Relaxed structures from a DFT study of these cases:
- Al in place of one Mo atom in the top plane of the Mo(110) surface
- Al in place of one Mo atom 2.1 Å below the Mo(110) surface
- Al in place of one Mo atom 4.4 Å below the Mo(110) surface

They can include metastable forms, forms that only their symmetry keeps from distorting, and reference structures, such as a clean host or a free molecule. Many lattices were held, and may come from another functional. Learned potentials proposed many of the starting structures, and made any amorphous part.

A slab (1 Al and 47 Mo atoms), relaxed in rev-vdW-DF2 with the first 16 atoms held:
48
Lattice="7.7127 0 0 -2.5709 7.2716 0 0 0 24.6" pbc="T T F"
Mo 0 0 5.5
Mo 2.571 0.909 5.5
Mo 5.142 1.818 5.5
Mo 0 2.727 5.5
Mo 2.571 3.636 5.5
Mo 5.142 4.545 5.5
Mo 0 5.454 5.5
Mo 2.571 6.363 5.5
Mo 3.856 0 7.727
Mo 6.427 0.909 7.727
Mo 1.286 1.818 7.727
Mo 3.856 2.727 7.727
Mo -1.286 3.636 7.727
Mo 1.286 4.545 7.727
Mo 3.856 5.454 7.727
Mo -1.286 6.363 7.727
Mo 2.57 0.91 9.946
Mo 0.001 2.726 9.946
Mo 0 0 9.958
Mo 5.142 1.818 9.966
Mo 2.571 3.636 9.958
Mo 5.14 4.546 9.959
Mo 0 5.454 9.966
Mo 2.573 6.361 9.959
Mo 6.431 0.912 12.181
Mo 1.286 1.818 12.2
Mo 3.853 2.724 12.181
Mo 6.426 3.637 12.188
Mo 1.284 4.54 12.181
Mo 3.856 5.454 12.178
Mo -1.284 6.367 12.181
Mo 1.287 7.271 12.188
Mo 2.569 0.91 14.414
Mo 5.142 1.818 14.426
Mo 0.002 2.725 14.414
Mo 2.588 3.66 14.446
Mo 5.156 4.535 14.396
Mo 0 5.454 14.425
Mo 2.557 6.372 14.396
Mo 5.125 7.247 14.446
Mo 6.461 0.971 16.528
Mo 3.823 2.665 16.527
Mo 1.238 4.492 16.528
Mo -1.238 6.415 16.528
Mo 1.285 1.818 16.572
Mo 6.38 3.67 16.571
Mo 1.333 7.238 16.571
Al 3.856 5.454 16.729

A slab (1 Al and 47 Mo atoms), relaxed in rev-vdW-DF2 with the first 16 atoms held:
48
Lattice="7.7127 0 0 -2.5709 7.2716 0 0 0 24.6" pbc="T T F"
Mo 0 0 5.5
Mo 2.571 0.909 5.5
Mo 5.142 1.818 5.5
Mo 0 2.727 5.5
Mo 2.571 3.636 5.5
Mo 5.142 4.545 5.5
Mo 0 5.454 5.5
Mo 2.571 6.363 5.5
Mo 3.856 0 7.727
Mo 6.427 0.909 7.727
Mo 1.286 1.818 7.727
Mo 3.856 2.727 7.727
Mo -1.286 3.636 7.727
Mo 1.286 4.545 7.727
Mo 3.856 5.454 7.727
Mo -1.286 6.363 7.727
Mo 7.71 -0.001 9.953
Mo 2.571 0.909 9.952
Mo 5.144 1.819 9.953
Mo -0.001 2.727 9.959
Mo 2.571 3.639 9.953
Mo 5.142 4.545 9.975
Mo 0 5.451 9.953
Mo 2.572 6.362 9.959
Mo 6.427 0.909 12.178
Mo 1.273 1.827 12.159
Mo 3.847 2.713 12.204
Mo 6.423 3.639 12.171
Mo 1.286 4.545 12.178
Mo 3.86 5.451 12.172
Mo -1.276 6.376 12.205
Mo 1.298 7.263 12.159
Al 2.571 0.909 14.41
Mo 5.167 1.836 14.419
Mo 0.018 2.713 14.425
Mo 2.58 3.665 14.418
Mo 5.142 4.545 14.421
Mo -0.01 5.424 14.419
Mo 2.552 6.375 14.426
Mo 5.117 7.253 14.419
Mo 6.427 0.908 16.545
Mo 3.833 2.694 16.469
Mo 1.284 4.545 16.545
Mo -1.263 6.394 16.47
Mo 1.223 1.861 16.582
Mo 6.406 3.65 16.596
Mo 3.876 5.438 16.596
Mo 1.347 7.227 16.582

A slab (1 Al and 47 Mo atoms), relaxed in rev-vdW-DF2 with the first 16 atoms held:
48
Lattice="7.7127 0 0 -2.5709 7.2716 0 0 0 24.6" pbc="T T F"
Mo 0 0 5.5
Mo 2.571 0.909 5.5
Mo 5.142 1.818 5.5
Mo 0 2.727 5.5
Mo 2.571 3.636 5.5
Mo 5.142 4.545 5.5
Mo 0 5.454 5.5
Mo 2.571 6.363 5.5
Mo 3.856 0 7.727
Mo 6.427 0.909 7.727
Mo 1.286 1.818 7.727
Mo 3.856 2.727 7.727
Mo -1.286 3.636 7.727
Mo 1.286 4.545 7.727
Mo 3.856 5.454 7.727
Mo -1.286 6.363 7.727
Mo 2.55 0.924 9.928
Mo -0.007 2.732 9.943
Mo 5.15 4.539 9.943
Mo 2.592 6.348 9.928
Mo 0 0 9.959
Mo 5.127 1.796 9.984
Mo 2.571 3.636 9.959
Mo 0.015 5.475 9.984
Al 3.857 0 12.153
Mo 6.454 0.928 12.174
Mo 1.305 1.804 12.179
Mo 3.866 2.758 12.174
Mo -1.285 3.636 12.173
Mo 1.277 4.513 12.174
Mo 3.838 5.467 12.179
Mo -1.312 6.344 12.174
Mo 0 0 14.417
Mo 2.558 0.918 14.429
Mo 5.128 1.798 14.378
Mo -0.006 2.731 14.423
Mo 2.571 3.636 14.417
Mo 5.149 4.54 14.423
Mo 0.014 5.473 14.378
Mo 2.584 6.353 14.429
Mo 6.418 0.898 16.535
Mo 1.295 1.811 16.539
Mo 3.847 2.716 16.535
Mo -1.286 3.637 16.502
Mo 1.293 4.557 16.535
Mo 3.845 5.462 16.54
Mo -1.278 6.375 16.535
Mo 3.855 0.001 16.554
